Relaxed structures: P63/mmc Mg(0001) on Fm-3m NaF(100)

6 cells of Mg(0001) on 5 of NaF(100), with [11-20] along [011]; the film is strained by +2.3% and −1.6% in the plane and −0.1% along its normal. The learned potential PET-MAD placed the film on the substrate, for up to three pairs of terminations. DFT then relaxed up to 6 Å on each side of the interface, with the rest of the substrate held and the rest of the film rigid, and the same atoms of each slab alone.

The interface (F40Mg30Na40), relaxed in r2SCAN+rVV10:
110
Lattice="3.2144 0 0 0 16.0719 0 0 0 43.2" pbc="T T F"
Na 1.608 1.605 6.835
F 0.002 3.213 6.799
Na 1.608 4.819 6.835
F 0.002 6.427 6.799
Na 1.608 8.033 6.835
F 0.002 9.641 6.799
Na 1.608 11.248 6.835
F 0.002 12.856 6.799
Na 1.608 14.462 6.835
F 0.002 16.07 6.799
Na 0.006 0.003 9.109
F 1.615 1.611 9.115
Na 0.006 3.217 9.109
F 1.615 4.825 9.115
Na 0.006 6.432 9.109
F 1.615 8.04 9.115
Na 0.006 9.646 9.109
F 1.615 11.254 9.115
Na 0.006 12.86 9.109
F 1.615 14.468 9.115
F 0 0 11.403
Na 1.607 1.607 11.403
F 0 3.214 11.403
Na 1.607 4.822 11.403
F 0 6.429 11.403
Na 1.607 8.036 11.403
F 0 9.643 11.403
Na 1.607 11.25 11.403
F 0 12.857 11.403
Na 1.607 14.465 11.403
Na 0 0 13.676
F 1.607 1.607 13.676
Na 0 3.214 13.676
F 1.607 4.822 13.676
Na 0 6.429 13.676
F 1.607 8.036 13.676
Na 0 9.643 13.676
F 1.607 11.25 13.676
Na 0 12.857 13.676
F 1.607 14.465 13.676
F 0 0 15.949
Na 1.607 1.607 15.949
F 0 3.214 15.949
Na 1.607 4.822 15.949
F 0 6.429 15.949
Na 1.607 8.036 15.949
F 0 9.643 15.949
Na 1.607 11.25 15.949
F 0 12.857 15.949
Na 1.607 14.465 15.949
Na 0.002 0.015 18.229
F 1.609 1.608 18.247
F 1.609 4.806 18.235
Na 0.002 6.429 18.234
F 1.609 8.052 18.233
F 1.609 11.253 18.246
Na 0.002 12.846 18.228
F 1.609 14.467 18.221
Na 0.002 3.215 18.256
Na 0.002 9.646 18.253
F 0.004 0.036 20.53
Na 1.611 4.83 20.53
F 0.003 6.43 20.479
Na 1.61 8.031 20.523
F 0.004 12.83 20.527
Na 1.611 14.47 20.454
Na 1.611 1.612 20.552
F 0.004 3.16 20.598
F 0.004 9.702 20.588
Na 1.611 11.252 20.551
F 1.615 14.474 22.616
F 1.612 4.823 22.721
F 1.611 8.044 22.711
Na 0.004 6.434 22.849
Na 0.008 12.97 22.821
Na 0.008 15.973 22.832
Na 0.005 9.569 22.941
Na 0.005 3.3 22.962
F 1.616 11.36 23.224
F 1.616 1.505 23.251
Mg 1.619 1.232 25.383
Mg 1.619 11.648 25.362
Mg 0.015 14.414 26.116
Mg 1.623 6.46 26.179
Mg 0.015 3.771 26.315
Mg 0.015 9.101 26.267
Mg 0.016 0.491 28.434
Mg 0.016 11.238 28.505
Mg 1.623 13.888 28.747
Mg 1.623 3.101 28.816
Mg 0.016 5.791 28.767
Mg 1.623 8.5 28.799
Mg 1.624 1.263 31.318
Mg 0.017 3.942 31.318
Mg 1.624 6.62 31.318
Mg 0.017 9.299 31.318
Mg 1.624 11.978 31.318
Mg 0.017 14.656 31.318
Mg 0.016 0.421 33.908
Mg 1.623 3.1 33.908
Mg 0.016 5.778 33.908
Mg 1.623 8.457 33.908
Mg 0.016 11.136 33.908
Mg 1.623 13.814 33.908
Mg 1.623 1.263 36.52
Mg 0.015 3.941 36.52
Mg 1.623 6.62 36.52
Mg 0.015 9.299 36.52
Mg 1.623 11.977 36.52
Mg 0.015 14.656 36.52

The strained slab of P63/mmc Mg(0001) alone (Mg30), relaxed in r2SCAN+rVV10:
30
Lattice="3.2144 0 0 0 16.0719 0 0 0 24" pbc="T T F"
Mg 1.627 1.304 6.801
Mg 0.022 3.984 6.801
Mg 1.627 6.662 6.798
Mg 0.017 9.341 6.807
Mg 1.625 12.019 6.8
Mg 0.019 14.698 6.802
Mg 0.024 0.483 9.413
Mg 1.632 3.163 9.412
Mg 0.026 5.842 9.412
Mg 1.635 8.521 9.411
Mg 0.026 11.198 9.413
Mg 1.629 13.877 9.412
Mg 1.634 1.304 11.999
Mg 0.026 3.982 11.999
Mg 1.634 6.661 11.999
Mg 0.026 9.34 11.999
Mg 1.634 12.018 11.999
Mg 0.026 14.697 11.999
Mg 0.026 0.462 14.59
Mg 1.633 3.14 14.59
Mg 0.026 5.819 14.59
Mg 1.633 8.498 14.59
Mg 0.026 11.176 14.59
Mg 1.633 13.855 14.59
Mg 1.632 1.304 17.201
Mg 0.025 3.982 17.201
Mg 1.632 6.661 17.201
Mg 0.025 9.339 17.201
Mg 1.632 12.018 17.201
Mg 0.025 14.697 17.201
